Relaxed surfaces of PtZn2Ga (P63/mmc)

Miller indices refer to the conventional cell with roughly a = 4.2 Å, c = 8.0 Å. A slab's termination, or an adsorbate's site, needn't be the most stable one. Unless it was free, the lattice is the bulk crystal's, which may come from another functional.

A (10-10) slab (6 Ga, 6 Pt and 12 Zn atoms), relaxed in RPBE:
24
Lattice="4.3342 0 0 0 8.1886 0 0 0 25.4807" pbc="T T F"
Ga 0 2.047 6.984
Pt 2.167 2.047 8.341
Zn 2.167 4.714 8.495
Zn 2.167 7.569 8.495
Zn 0 0.603 9.553
Zn 0 3.491 9.553
Pt 0 6.141 9.601
Ga 2.167 2.047 10.837
Ga 2.167 6.141 10.893
Pt 0 2.047 12.094
Zn 0 4.691 12.101
Zn 0 7.592 12.101
Zn 2.167 0.596 13.379
Zn 2.167 3.498 13.379
Pt 2.167 6.141 13.386
Ga 0 2.047 14.588
Ga 0 6.141 14.644
Pt 2.167 2.047 15.88
Zn 2.167 4.698 15.928
Zn 2.167 7.585 15.928
Zn 0 0.62 16.986
Zn 0 3.475 16.986
Pt 0 6.141 17.14
Ga 2.167 6.141 18.497

A (10-10) slab with O added as an adsorbate (12 Ga, 1 O, 12 Pt and 24 Zn atoms), relaxed in RPBE with the first 24 atoms held:
49
Lattice="-8.6685 0 0 -4.3342 -8.1886 0 0 0 25.4807" pbc="T T F"
Ga -8.668 -6.141 5.734
Ga -4.334 -6.141 5.734
Pt -10.836 -6.141 7.091
Pt -6.501 -6.141 7.091
Zn -6.501 -3.475 7.245
Zn -2.167 -3.475 7.245
Zn -6.501 -0.62 7.245
Zn -2.167 -0.62 7.245
Zn -8.668 -7.585 8.303
Zn -4.334 -7.585 8.303
Zn -8.668 -4.698 8.303
Zn -4.334 -4.698 8.303
Pt -8.668 -2.047 8.351
Pt -4.334 -2.047 8.351
Ga -10.836 -6.141 9.587
Ga -6.501 -6.141 9.587
Ga -6.501 -2.047 9.643
Ga -2.167 -2.047 9.643
Pt -8.668 -6.141 10.844
Pt -4.334 -6.141 10.844
Zn -8.668 -3.498 10.851
Zn -4.334 -3.498 10.851
Zn -8.668 -0.596 10.851
Zn -4.334 -0.596 10.851
Zn -10.804 -7.587 12.134
Zn -6.498 -7.575 12.106
Zn -10.804 -4.696 12.134
Zn -6.498 -4.708 12.106
Pt -6.554 -2.055 12.133
Pt -2.22 -2.04 12.133
Ga -4.27 -6.141 13.306
Ga -8.702 -6.141 13.402
Ga -4.385 -2.103 13.393
Ga -8.72 -1.992 13.393
Pt -6.456 -6.141 14.548
Zn -6.584 -3.5 14.61
Zn -2.25 -0.594 14.61
Pt -10.91 -6.141 14.694
Zn -2.148 -3.487 14.673
Zn -6.482 -0.607 14.673
Zn -4.404 -7.594 15.687
Zn -4.404 -4.688 15.687
Pt -4.341 -2.078 15.895
Pt -8.675 -2.016 15.895
Zn -8.546 -7.69 16.052
Zn -8.546 -4.592 16.052
O -9.462 -6.141 16.641
Ga -6.503 -2.064 17.227
Ga -2.169 -2.03 17.227

A (10-10) slab with O added as an adsorbate (12 Ga, 1 O, 12 Pt and 24 Zn atoms), relaxed in RPBE with the first 24 atoms held:
49
Lattice="-8.6685 0 0 -4.3342 -8.1886 0 0 0 25.4807" pbc="T T F"
Ga -8.668 -6.141 5.734
Ga -4.334 -6.141 5.734
Pt -10.836 -6.141 7.091
Pt -6.501 -6.141 7.091
Zn -6.501 -3.475 7.245
Zn -2.167 -3.475 7.245
Zn -6.501 -0.62 7.245
Zn -2.167 -0.62 7.245
Zn -8.668 -7.585 8.303
Zn -4.334 -7.585 8.303
Zn -8.668 -4.698 8.303
Zn -4.334 -4.698 8.303
Pt -8.668 -2.047 8.351
Pt -4.334 -2.047 8.351
Ga -10.836 -6.141 9.587
Ga -6.501 -6.141 9.587
Ga -6.501 -2.047 9.643
Ga -2.167 -2.047 9.643
Pt -8.668 -6.141 10.844
Pt -4.334 -6.141 10.844
Zn -8.668 -3.498 10.851
Zn -4.334 -3.498 10.851
Zn -8.668 -0.596 10.851
Zn -4.334 -0.596 10.851
Zn -10.872 -7.598 12.007
Zn -10.806 -4.762 12.038
Zn -6.517 -4.726 11.956
Pt -2.045 -2.106 12.097
Pt -6.462 -2.073 12.165
Zn -6.315 -7.722 12.502
Ga -8.489 -6.282 13.326
Ga -4.181 -1.818 13.348
Ga -4.418 -5.894 13.415
Ga -8.637 -2.074 13.504
Pt -10.799 -6.221 14.38
Zn -6.214 -3.599 14.447
Zn -2.268 -3.57 14.387
Zn -6.53 -0.636 14.48
Pt -6.464 -6.193 14.912
Zn -4.346 -7.743 15.51
Zn -8.594 -4.725 15.655
Zn -8.932 -7.476 15.778
Pt -4.594 -1.938 15.805
Zn -2.384 -0.462 15.945
Pt -9.126 -2.227 15.974
Zn -4.854 -4.853 16.449
Ga -6.86 -2.1 17.005
Ga -2.532 -3.134 17.065
O -3.511 -4.485 17.754

A (10-10) slab with CO added as an adsorbate (1 C, 12 Ga, 1 O, 12 Pt and 24 Zn atoms), relaxed in RPBE with the first 24 atoms held:
50
Lattice="-8.6685 0 0 -4.3342 -8.1886 0 0 0 25.4807" pbc="T T F"
Ga -8.668 -6.141 5.734
Ga -4.334 -6.141 5.734
Pt -10.836 -6.141 7.091
Pt -6.501 -6.141 7.091
Zn -6.501 -3.475 7.245
Zn -2.167 -3.475 7.245
Zn -6.501 -0.62 7.245
Zn -2.167 -0.62 7.245
Zn -8.668 -7.585 8.303
Zn -4.334 -7.585 8.303
Zn -8.668 -4.698 8.303
Zn -4.334 -4.698 8.303
Pt -8.668 -2.047 8.351
Pt -4.334 -2.047 8.351
Ga -10.836 -6.141 9.587
Ga -6.501 -6.141 9.587
Ga -6.501 -2.047 9.643
Ga -2.167 -2.047 9.643
Pt -8.668 -6.141 10.844
Pt -4.334 -6.141 10.844
Zn -8.668 -3.498 10.851
Zn -4.334 -3.498 10.851
Zn -8.668 -0.596 10.851
Zn -4.334 -0.596 10.851
Zn -6.498 -7.611 12.018
Zn -6.501 -4.674 12.017
Zn -10.836 -7.54 12.105
Zn -10.834 -4.746 12.106
Pt -2.177 -2.059 12.122
Pt -6.511 -2.039 12.122
Ga -8.462 -6.145 13.391
Ga -4.532 -6.143 13.392
Ga -8.678 -2.05 13.369
Ga -4.343 -2.049 13.369
Pt -10.83 -6.143 14.524
Zn -2.177 -3.464 14.491
Zn -6.509 -0.633 14.49
Zn -6.503 -3.52 14.671
Zn -2.169 -0.576 14.667
Pt -6.488 -6.143 15.291
Zn -8.847 -7.637 15.671
Zn -4.154 -7.63 15.682
Zn -8.849 -4.652 15.667
Zn -4.152 -4.661 15.686
Pt -4.336 -2.054 15.864
Pt -8.67 -2.047 15.866
C -6.525 -6.131 17.187
Ga -2.17 -2.192 17.166
Ga -6.502 -1.896 17.167
O -6.525 -6.123 18.352

A (10-10) slab with CO added as an adsorbate (1 C, 12 Ga, 1 O, 12 Pt and 24 Zn atoms), relaxed in RPBE with the first 24 atoms held:
50
Lattice="-8.6685 0 0 -4.3342 -8.1886 0 0 0 25.4807" pbc="T T F"
Ga -8.668 -6.141 5.734
Ga -4.334 -6.141 5.734
Pt -10.836 -6.141 7.091
Pt -6.501 -6.141 7.091
Zn -6.501 -3.475 7.245
Zn -2.167 -3.475 7.245
Zn -6.501 -0.62 7.245
Zn -2.167 -0.62 7.245
Zn -8.668 -7.585 8.303
Zn -4.334 -7.585 8.303
Zn -8.668 -4.698 8.303
Zn -4.334 -4.698 8.303
Pt -8.668 -2.047 8.351
Pt -4.334 -2.047 8.351
Ga -10.836 -6.141 9.587
Ga -6.501 -6.141 9.587
Ga -6.501 -2.047 9.643
Ga -2.167 -2.047 9.643
Pt -8.668 -6.141 10.844
Pt -4.334 -6.141 10.844
Zn -8.668 -3.498 10.851
Zn -4.334 -3.498 10.851
Zn -8.668 -0.596 10.851
Zn -4.334 -0.596 10.851
Zn -10.86 -7.593 12.129
Zn -6.477 -7.593 12.129
Zn -10.813 -4.693 12.132
Zn -6.524 -4.693 12.132
Pt -6.507 -2.056 12.133
Pt -2.161 -2.056 12.133
Ga -8.668 -6.177 13.325
Ga -4.334 -6.048 13.348
Ga -8.668 -2.121 13.398
Ga -4.334 -2.037 13.373
Pt -10.833 -6.16 14.598
Pt -6.504 -6.16 14.598
Zn -6.48 -0.622 14.632
Zn -2.188 -0.622 14.632
Zn -6.449 -3.518 14.728
Zn -2.22 -3.518 14.728
Zn -4.334 -7.635 15.622
Zn -8.668 -7.564 15.733
Zn -8.668 -4.72 15.706
Zn -4.334 -4.722 15.841
Pt -8.668 -2.079 15.887
Pt -4.334 -2.005 15.873
Ga -6.506 -1.985 17.225
Ga -2.163 -1.985 17.225
C -4.334 -5.321 17.834
O -4.334 -5.623 18.944

A (10-10) slab (12 Ga, 12 Pt and 24 Zn atoms), relaxed in RPBE with the first 24 atoms held:
48
Lattice="-8.6685 0 0 -4.3342 -8.1886 0 0 0 25.4807" pbc="T T F"
Ga -8.668 -6.141 5.734
Ga -4.334 -6.141 5.734
Pt -10.836 -6.141 7.091
Pt -6.501 -6.141 7.091
Zn -6.501 -3.475 7.245
Zn -2.167 -3.475 7.245
Zn -6.501 -0.62 7.245
Zn -2.167 -0.62 7.245
Zn -8.668 -7.585 8.303
Zn -4.334 -7.585 8.303
Zn -8.668 -4.698 8.303
Zn -4.334 -4.698 8.303
Pt -8.668 -2.047 8.351
Pt -4.334 -2.047 8.351
Ga -10.836 -6.141 9.587
Ga -6.501 -6.141 9.587
Ga -6.501 -2.047 9.643
Ga -2.167 -2.047 9.643
Pt -8.668 -6.141 10.844
Pt -4.334 -6.141 10.844
Zn -8.668 -3.498 10.851
Zn -4.334 -3.498 10.851
Zn -8.668 -0.596 10.851
Zn -4.334 -0.596 10.851
Zn -10.84 -7.599 12.139
Zn -6.5 -7.588 12.128
Zn -10.835 -4.685 12.141
Zn -6.505 -4.696 12.13
Pt -6.508 -2.05 12.13
Pt -2.173 -2.045 12.129
Ga -8.665 -6.153 13.334
Ga -4.342 -6.142 13.335
Ga -8.676 -2.052 13.386
Ga -4.341 -2.051 13.385
Pt -10.838 -6.143 14.61
Pt -6.505 -6.142 14.634
Zn -6.509 -3.483 14.665
Zn -2.178 -3.496 14.716
Zn -6.51 -0.601 14.705
Zn -2.178 -0.612 14.659
Zn -8.664 -7.573 15.742
Zn -4.357 -7.577 15.731
Zn -8.662 -4.708 15.722
Zn -4.358 -4.71 15.732
Pt -8.677 -2.049 15.882
Pt -4.343 -2.048 15.881
Ga -6.51 -2.069 17.235
Ga -2.177 -2.013 17.236

A (10-12) slab (8 Ga, 8 Pt and 16 Zn atoms), relaxed in RPBE:
32
Lattice="4.3342 0 0 0 11.109 0 0 0 24.3649" pbc="T T F"
Ga 2.167 1.415 7.399
Pt 0 2.674 7.434
Zn 2.167 4.174 7.58
Ga 0 7.977 8.064
Zn 0 11.073 8.057
Zn 2.167 9.417 8.226
Zn 0 5.232 8.268
Pt 2.167 6.759 8.862
Pt 2.167 0.346 9.915
Zn 0 2.255 9.96
Ga 2.167 4.934 10.6
Zn 0 6.805 10.798
Ga 0 10.556 10.794
Zn 2.167 8.495 10.893
Zn 2.167 2.294 11.682
Pt 0 4.208 11.75
Pt 0 8.826 12.615
Zn 2.167 10.74 12.683
Zn 2.167 4.54 13.472
Ga 0 2.479 13.57
Zn 0 6.23 13.567
Ga 2.167 8.101 13.765
Pt 2.167 1.58 14.45
Zn 0 10.779 14.405
Pt 2.167 6.275 15.503
Zn 2.167 3.618 16.139
Zn 0 7.802 16.097
Zn 0 1.962 16.308
Ga 0 5.058 16.301
Zn 2.167 8.861 16.785
Pt 0 10.361 16.931
Ga 2.167 0.511 16.965

A (10-12) slab with O added as an adsorbate (16 Ga, 1 O, 16 Pt and 32 Zn atoms), relaxed in RPBE with the first 32 atoms held:
65
Lattice="8.6685 0 0 0 11.109 0 0 0 24.3649" pbc="T T F"
Ga 2.167 1.415 6.149
Ga 6.501 1.415 6.149
Pt 0 2.674 6.184
Pt 4.334 2.674 6.184
Zn 2.167 4.174 6.33
Zn 6.501 4.174 6.33
Ga 0 7.977 6.814
Ga 4.334 7.977 6.814
Zn 0 11.073 6.807
Zn 4.334 11.073 6.807
Zn 0 5.232 7.018
Zn 4.334 5.232 7.018
Zn 2.167 9.417 6.976
Zn 6.501 9.417 6.976
Pt 2.167 6.759 7.612
Pt 6.501 6.759 7.612
Pt 2.167 0.346 8.665
Pt 6.501 0.346 8.665
Zn 0 2.255 8.71
Zn 4.334 2.255 8.71
Ga 2.167 4.934 9.35
Ga 6.501 4.934 9.35
Zn 0 6.805 9.548
Zn 4.334 6.805 9.548
Ga 0 10.556 9.544
Ga 4.334 10.556 9.544
Zn 2.167 8.495 9.643
Zn 6.501 8.495 9.643
Zn 2.167 2.294 10.432
Zn 6.501 2.294 10.432
Pt 0 4.208 10.5
Pt 4.334 4.208 10.5
Pt 4.358 8.849 11.371
Pt 8.653 8.847 11.386
Zn 2.177 10.808 11.426
Zn 6.493 10.776 11.447
Zn 6.524 4.69 12.137
Zn 0.119 6.21 12.231
Ga 4.391 2.423 12.275
Zn 2.19 4.443 12.294
Zn 4.26 6.192 12.291
Ga 8.609 2.495 12.35
Ga 6.495 8.027 12.424
Ga 2.18 8.189 12.424
Zn 8.666 10.864 13.129
Pt 2.17 1.676 13.19
Zn 4.357 10.803 13.163
Pt 6.498 1.551 13.347
Pt 2.121 6.374 14.165
Pt 6.433 6.298 14.267
Zn 8.625 8.114 14.313
Zn 4.314 8.057 14.392
Zn 6.132 3.738 14.676
Zn 2.295 3.688 14.954
Zn 4.3 1.852 15.09
Ga 8.618 5.409 15.149
Zn 8.525 1.903 15.18
Ga 4.223 5.432 15.293
Zn 2.11 8.779 15.548
Ga 2.127 0.455 15.579
Zn 6.478 8.78 15.561
Pt 4.284 10.316 15.693
Pt 8.622 10.365 15.668
O 0.445 3.709 15.8
Ga 6.432 0.424 15.955

A (10-12) slab with O added as an adsorbate (16 Ga, 1 O, 16 Pt and 32 Zn atoms), relaxed in RPBE with the first 32 atoms held:
65
Lattice="8.6685 0 0 0 11.109 0 0 0 24.3649" pbc="T T F"
Ga 2.167 1.415 6.149
Ga 6.501 1.415 6.149
Pt 0 2.674 6.184
Pt 4.334 2.674 6.184
Zn 2.167 4.174 6.33
Zn 6.501 4.174 6.33
Ga 0 7.977 6.814
Ga 4.334 7.977 6.814
Zn 0 11.073 6.807
Zn 4.334 11.073 6.807
Zn 0 5.232 7.018
Zn 4.334 5.232 7.018
Zn 2.167 9.417 6.976
Zn 6.501 9.417 6.976
Pt 2.167 6.759 7.612
Pt 6.501 6.759 7.612
Pt 2.167 0.346 8.665
Pt 6.501 0.346 8.665
Zn 0 2.255 8.71
Zn 4.334 2.255 8.71
Ga 2.167 4.934 9.35
Ga 6.501 4.934 9.35
Zn 0 6.805 9.548
Zn 4.334 6.805 9.548
Ga 0 10.556 9.544
Ga 4.334 10.556 9.544
Zn 2.167 8.495 9.643
Zn 6.501 8.495 9.643
Zn 2.167 2.294 10.432
Zn 6.501 2.294 10.432
Pt 0 4.208 10.5
Pt 4.334 4.208 10.5
Pt 4.334 8.854 11.341
Pt 0 8.818 11.382
Zn 2.206 10.776 11.436
Zn 6.463 10.776 11.436
Zn 2.191 4.564 12.203
Zn 6.478 4.564 12.203
Ga 4.334 2.408 12.273
Ga 0 2.493 12.32
Zn 0 6.189 12.257
Zn 4.334 6.232 12.328
Ga 2.218 8.097 12.44
Ga 6.451 8.097 12.44
Zn 0 10.884 13.058
Zn 4.334 10.744 13.217
Pt 2.165 1.608 13.255
Pt 6.504 1.608 13.255
Zn 0 8.224 14.139
Pt 2.238 6.316 14.231
Pt 6.431 6.316 14.231
Zn 2.062 3.717 14.796
Zn 6.607 3.717 14.796
Zn 0 1.828 15.093
Zn 4.334 1.973 15.085
Zn 4.334 7.756 15.052
Ga 4.334 5.029 15.228
Ga 0 5.659 15.236
Zn 2.096 8.803 15.52
Zn 6.572 8.803 15.52
Pt 0 10.388 15.619
Ga 2.212 0.457 15.73
Ga 6.457 0.457 15.73
O 0 3.783 15.671
Pt 4.334 10.285 15.747

A (10-12) slab with CO added as an adsorbate (1 C, 16 Ga, 1 O, 16 Pt and 32 Zn atoms), relaxed in RPBE with the first 32 atoms held:
66
Lattice="8.6685 0 0 0 11.109 0 0 0 24.3649" pbc="T T F"
Ga 2.167 1.415 6.149
Ga 6.501 1.415 6.149
Pt 0 2.674 6.184
Pt 4.334 2.674 6.184
Zn 2.167 4.174 6.33
Zn 6.501 4.174 6.33
Ga 0 7.977 6.814
Ga 4.334 7.977 6.814
Zn 0 11.073 6.807
Zn 4.334 11.073 6.807
Zn 0 5.232 7.018
Zn 4.334 5.232 7.018
Zn 2.167 9.417 6.976
Zn 6.501 9.417 6.976
Pt 2.167 6.759 7.612
Pt 6.501 6.759 7.612
Pt 2.167 0.346 8.665
Pt 6.501 0.346 8.665
Zn 0 2.255 8.71
Zn 4.334 2.255 8.71
Ga 2.167 4.934 9.35
Ga 6.501 4.934 9.35
Zn 0 6.805 9.548
Zn 4.334 6.805 9.548
Ga 0 10.556 9.544
Ga 4.334 10.556 9.544
Zn 2.167 8.495 9.643
Zn 6.501 8.495 9.643
Zn 2.167 2.294 10.432
Zn 6.501 2.294 10.432
Pt 0 4.208 10.5
Pt 4.334 4.208 10.5
Pt 0 8.85 11.358
Pt 4.334 8.816 11.385
Zn 2.079 10.742 11.474
Zn 6.589 10.742 11.474
Ga 0 2.348 12.212
Zn 2.136 4.523 12.213
Zn 6.532 4.523 12.213
Zn 0 6.235 12.303
Zn 4.334 6.177 12.27
Ga 4.334 2.545 12.356
Ga 2.131 8.079 12.459
Ga 6.537 8.079 12.459
Zn 4.334 10.872 13.044
Pt 2.173 1.619 13.193
Pt 6.496 1.619 13.193
Zn 0 10.53 13.439
Pt 2.141 6.29 14.243
Pt 6.528 6.29 14.243
Zn 4.334 8.051 14.271
Zn 2.259 3.657 14.873
Zn 6.409 3.657 14.873
Zn 0 2.005 14.969
Ga 0 4.976 15.002
Zn 0 7.709 15.043
Ga 4.334 5.253 15.094
Zn 4.334 1.94 15.171
Ga 2.111 0.408 15.512
Ga 6.557 0.408 15.512
Zn 2.241 8.744 15.555
Zn 6.427 8.744 15.555
Pt 4.334 10.363 15.574
Pt 0 10.221 16.083
C 0 10.059 17.996
O 0 9.968 19.151

A (10-12) slab (16 Ga, 16 Pt and 32 Zn atoms), relaxed in RPBE with the first 32 atoms held:
64
Lattice="8.6685 0 0 0 11.109 0 0 0 24.3649" pbc="T T F"
Ga 2.167 1.415 6.149
Ga 6.501 1.415 6.149
Pt 0 2.674 6.184
Pt 4.334 2.674 6.184
Zn 2.167 4.174 6.33
Zn 6.501 4.174 6.33
Ga 0 7.977 6.814
Ga 4.334 7.977 6.814
Zn 0 11.073 6.807
Zn 4.334 11.073 6.807
Zn 0 5.232 7.018
Zn 4.334 5.232 7.018
Zn 2.167 9.417 6.976
Zn 6.501 9.417 6.976
Pt 2.167 6.759 7.612
Pt 6.501 6.759 7.612
Pt 2.167 0.346 8.665
Pt 6.501 0.346 8.665
Zn 0 2.255 8.71
Zn 4.334 2.255 8.71
Ga 2.167 4.934 9.35
Ga 6.501 4.934 9.35
Zn 0 6.805 9.548
Zn 4.334 6.805 9.548
Ga 0 10.556 9.544
Ga 4.334 10.556 9.544
Zn 2.167 8.495 9.643
Zn 6.501 8.495 9.643
Zn 2.167 2.294 10.432
Zn 6.501 2.294 10.432
Pt 0 4.208 10.5
Pt 4.334 4.208 10.5
Pt 0 8.832 11.365
Pt 4.334 8.831 11.363
Zn 2.166 10.734 11.421
Zn 6.502 10.734 11.421
Zn 2.167 4.549 12.203
Zn 6.502 4.549 12.203
Ga 0 2.457 12.297
Ga 4.334 2.455 12.297
Zn 0 6.234 12.301
Zn 4.334 6.233 12.299
Ga 2.167 8.104 12.494
Ga 6.501 8.104 12.494
Zn 4.334 10.784 13.148
Pt 2.166 1.576 13.192
Pt 6.502 1.576 13.192
Zn 0 10.785 13.151
Pt 2.168 6.279 14.238
Pt 6.5 6.279 14.238
Zn 0 7.804 14.821
Zn 4.334 7.809 14.814
Zn 2.169 3.621 14.883
Zn 6.5 3.621 14.883
Ga 0 5.055 15.022
Ga 4.334 5.057 15.031
Zn 0 1.968 15.075
Zn 4.334 1.969 15.082
Zn 2.167 8.859 15.535
Zn 6.502 8.859 15.535
Ga 2.167 0.528 15.709
Ga 6.501 0.528 15.709
Pt 0 10.364 15.676
Pt 4.334 10.366 15.673
